Relaxed structures: Pm-3m VTc(111) on P63/mmc Ru(0001)

3 cells of VTc(111) on 7 of Ru(0001), with [1-21] along [5-4-10]; the film is strained by −2.9% and −2.9% in the plane and +3.1% along its normal. The learned potential PET-MAD placed the film on the substrate, for up to three pairs of terminations. DFT then relaxed up to 6 Å on each side of the interface, with the rest of the substrate held and the rest of the film rigid, and the same atoms of each slab alone.

The interface (42 Ru, 21 Tc and 21 V atoms), relaxed in r2SCAN+rVV10:
84
Lattice="-1.3496 7.0126 0 -5.3983 -4.6751 0 0 0 38.4" pbc="T T F"
Ru -5.397 -3.118 7.394
Ru -4.048 -0.78 7.394
Ru -1.349 -0.78 7.394
Ru -5.397 1.557 7.394
Ru -2.698 1.557 7.394
Ru -4.048 3.895 7.394
Ru -1.349 3.895 7.394
Ru -5.398 -1.558 9.447
Ru -2.699 -1.558 9.447
Ru -4.049 0.779 9.447
Ru -1.349 0.78 9.447
Ru -5.398 3.117 9.447
Ru -2.699 3.117 9.447
Ru -1.349 5.455 9.447
Ru -5.399 -3.118 11.598
Ru -4.049 -0.78 11.598
Ru -1.35 -0.78 11.598
Ru -5.399 1.557 11.598
Ru -2.7 1.557 11.598
Ru -4.049 3.895 11.598
Ru -1.35 3.895 11.598
Ru -2.703 -1.57 13.74
Ru -5.394 -1.549 13.728
Ru -4.051 0.777 13.717
Ru -1.369 0.779 13.727
Ru -5.395 3.099 13.727
Ru -2.696 3.116 13.739
Ru -1.359 5.457 13.74
Ru -5.399 -3.12 15.779
Ru -1.363 -0.77 15.848
Ru -4.056 3.875 15.849
Ru -1.334 3.898 15.848
Ru -4.035 -0.741 15.861
Ru -5.371 1.52 15.862
Ru -2.745 1.548 15.861
Ru -5.29 -1.618 17.927
Ru -1.36 0.902 17.924
Ru -5.505 3.045 17.926
Ru -2.741 -1.58 17.96
Ru -2.667 3.09 17.959
Ru -1.35 5.497 17.957
Ru -4.051 0.777 18.69
V -1.703 -0.353 19.801
V -4.247 3.387 19.8
V -0.819 3.987 19.797
Tc -3.724 -1.503 20.542
Tc -6.196 1.637 20.54
Tc -2.241 2.206 20.541
V -5.404 -3.115 21.422
V -4.057 0.781 21.443
V -2.706 4.675 21.647
Tc -5.875 -0.771 22.386
Tc -1.802 -0.02 22.388
Tc -4.488 3.131 22.388
V -3.625 -1.544 23.281
V -6.282 1.57 23.28
V -2.258 2.315 23.28
Tc -5.405 -3.115 24.133
Tc -4.056 0.781 24.151
Tc -2.707 4.676 24.18
V -1.803 0.002 25.05
V -5.856 -0.781 25.05
V -4.507 3.12 25.051
Tc -3.607 -1.557 25.956
Tc -6.306 1.56 25.956
Tc -2.257 2.339 25.956
V -5.405 -3.115 26.837
V -4.056 0.78 26.837
V -2.706 4.676 26.837
Tc -5.855 -0.778 27.717
Tc -1.806 0.001 27.717
Tc -4.505 3.118 27.717
V -3.606 -1.557 28.622
V -6.305 1.559 28.622
V -2.256 2.338 28.622
Tc -5.404 -3.116 29.484
Tc -4.055 0.779 29.484
Tc -2.705 4.675 29.484
V -5.853 -0.779 30.316
V -1.804 0 30.316
V -4.503 3.116 30.316
Tc -3.601 -1.558 31.077
Tc -6.3 1.559 31.077
Tc -2.252 2.338 31.077

The strained slab of Pm-3m VTc(111) alone (21 Tc and 21 V atoms), relaxed in r2SCAN+rVV10:
42
Lattice="-1.3496 7.0126 0 -5.3983 -4.6751 0 0 0 25.6" pbc="T T F"
V -5.849 -0.785 7.168
V -1.8 -0.005 7.168
V -4.499 3.111 7.168
Tc -3.6 -1.563 7.937
Tc -6.299 1.553 7.937
Tc -2.251 2.332 7.937
V -5.399 -3.122 8.69
V -4.049 0.774 8.69
V -2.7 4.67 8.69
Tc -5.848 -0.785 9.648
Tc -1.799 -0.006 9.648
Tc -4.498 3.111 9.648
V -3.598 -1.564 10.539
V -6.297 1.552 10.539
V -2.248 2.332 10.539
Tc -5.401 -3.121 11.43
Tc -4.051 0.774 11.43
Tc -2.702 4.67 11.43
V -5.851 -0.784 12.319
V -1.802 -0.005 12.319
V -4.501 3.112 12.319
Tc -3.602 -1.563 13.236
Tc -6.301 1.554 13.236
Tc -2.252 2.333 13.236
V -5.401 -3.122 14.117
V -4.051 0.774 14.117
V -2.702 4.67 14.117
Tc -5.851 -0.784 14.997
Tc -1.802 -0.005 14.997
Tc -4.501 3.112 14.997
V -3.601 -1.564 15.902
V -6.3 1.553 15.902
V -2.252 2.332 15.902
Tc -5.4 -3.123 16.764
Tc -4.05 0.773 16.764
Tc -2.701 4.669 16.764
V -5.849 -0.786 17.595
V -1.8 -0.006 17.595
V -4.499 3.11 17.595
Tc -3.597 -1.564 18.357
Tc -6.296 1.552 18.357
Tc -2.247 2.332 18.357

The interface (42 Ru, 21 Tc and 21 V atoms), relaxed in r2SCAN+rVV10:
84
Lattice="-1.3496 7.0126 0 -5.3983 -4.6751 0 0 0 38.4" pbc="T T F"
Ru -5.397 -3.118 7.353
Ru -4.048 -0.78 7.353
Ru -1.349 -0.78 7.353
Ru -5.397 1.557 7.353
Ru -2.698 1.557 7.353
Ru -4.048 3.895 7.353
Ru -1.349 3.895 7.353
Ru -5.398 -1.558 9.405
Ru -2.699 -1.558 9.405
Ru -4.049 0.779 9.405
Ru -1.349 0.78 9.405
Ru -5.398 3.117 9.405
Ru -2.699 3.117 9.405
Ru -1.349 5.455 9.405
Ru -5.399 -3.118 11.556
Ru -4.049 -0.78 11.556
Ru -1.35 -0.78 11.556
Ru -5.399 1.557 11.556
Ru -2.7 1.557 11.556
Ru -4.049 3.895 11.556
Ru -1.35 3.895 11.556
Ru -5.389 -1.56 13.694
Ru -2.703 -1.56 13.713
Ru -4.074 0.772 13.698
Ru -1.36 0.766 13.696
Ru -5.385 3.101 13.698
Ru -2.711 3.129 13.696
Ru -1.348 5.475 13.697
Ru -5.38 -3.144 15.756
Ru -4.026 -0.773 15.843
Ru -1.36 -0.803 15.841
Ru -2.735 1.555 15.755
Ru -4.071 3.917 15.841
Ru -1.337 3.929 15.756
Ru -5.403 1.56 15.932
Ru -5.463 -1.607 17.789
Ru -1.363 0.857 17.786
Ru -2.634 3.092 17.785
Ru -2.699 -1.557 18.05
Ru -4.023 0.861 18.026
Ru -5.483 3.107 18.033
Ru -1.3 5.392 18.031
Tc -4.882 -0.765 19.942
Tc -0.925 -0.049 19.947
Tc -3.63 3.169 19.948
V -5.396 1.562 20.53
V -1.345 2.346 20.492
V -2.698 -1.552 20.73
Tc -4.532 -3.116 21.556
Tc -3.132 0.817 21.562
Tc -1.773 4.653 21.555
V -4.963 -0.773 22.43
V -0.887 0.019 22.429
V -3.588 3.107 22.429
Tc -2.696 -1.553 23.346
Tc -5.396 1.565 23.334
Tc -1.346 2.345 23.34
V -4.492 -3.111 24.196
V -3.148 0.782 24.196
V -1.799 4.685 24.196
Tc -4.943 -0.772 25.102
Tc -0.898 0.003 25.102
Tc -3.599 3.125 25.102
V -2.698 -1.552 26.002
V -5.397 1.565 26.002
V -1.348 2.344 26.002
Tc -4.497 -3.11 26.892
Tc -3.147 0.786 26.892
Tc -1.797 4.682 26.892
V -4.947 -0.772 27.731
V -0.898 0.008 27.731
V -3.597 3.124 27.731
Tc -2.697 -1.552 28.658
Tc -5.396 1.565 28.658
Tc -1.347 2.344 28.658
V -4.498 -3.113 29.589
V -3.149 0.783 29.589
V -1.799 4.679 29.589
Tc -4.946 -0.772 30.349
Tc -0.897 0.007 30.349
Tc -3.596 3.123 30.349
V -2.699 -1.553 31.112
V -5.398 1.564 31.112
V -1.349 2.343 31.112

The strained slab of Pm-3m VTc(111) alone (21 Tc and 21 V atoms), relaxed in r2SCAN+rVV10:
42
Lattice="-1.3496 7.0126 0 -5.3983 -4.6751 0 0 0 25.6" pbc="T T F"
Tc -4.943 -0.768 7.188
Tc -0.894 0.011 7.188
Tc -3.594 3.127 7.188
V -2.693 -1.547 7.947
V -5.392 1.57 7.947
V -1.343 2.349 7.947
Tc -4.492 -3.106 8.781
Tc -3.142 0.79 8.782
Tc -1.792 4.686 8.781
V -4.943 -0.768 9.616
V -0.894 0.011 9.616
V -3.594 3.128 9.616
Tc -2.693 -1.547 10.551
Tc -5.393 1.569 10.551
Tc -1.344 2.349 10.551
V -4.495 -3.105 11.435
V -3.145 0.791 11.435
V -1.796 4.687 11.435
Tc -4.946 -0.767 12.335
Tc -0.897 0.012 12.335
Tc -3.596 3.129 12.335
V -2.697 -1.546 13.247
V -5.396 1.57 13.247
V -1.348 2.35 13.247
Tc -4.496 -3.104 14.138
Tc -3.146 0.792 14.138
Tc -1.797 4.688 14.138
V -4.946 -0.766 14.976
V -0.897 0.013 14.976
V -3.596 3.13 14.976
Tc -2.696 -1.546 15.903
Tc -5.395 1.57 15.903
Tc -1.347 2.35 15.903
V -4.498 -3.107 16.835
V -3.148 0.789 16.835
V -1.798 4.685 16.835
Tc -4.945 -0.767 17.594
Tc -0.897 0.012 17.594
Tc -3.596 3.129 17.594
V -2.698 -1.548 18.357
V -5.397 1.569 18.357
V -1.348 2.348 18.357
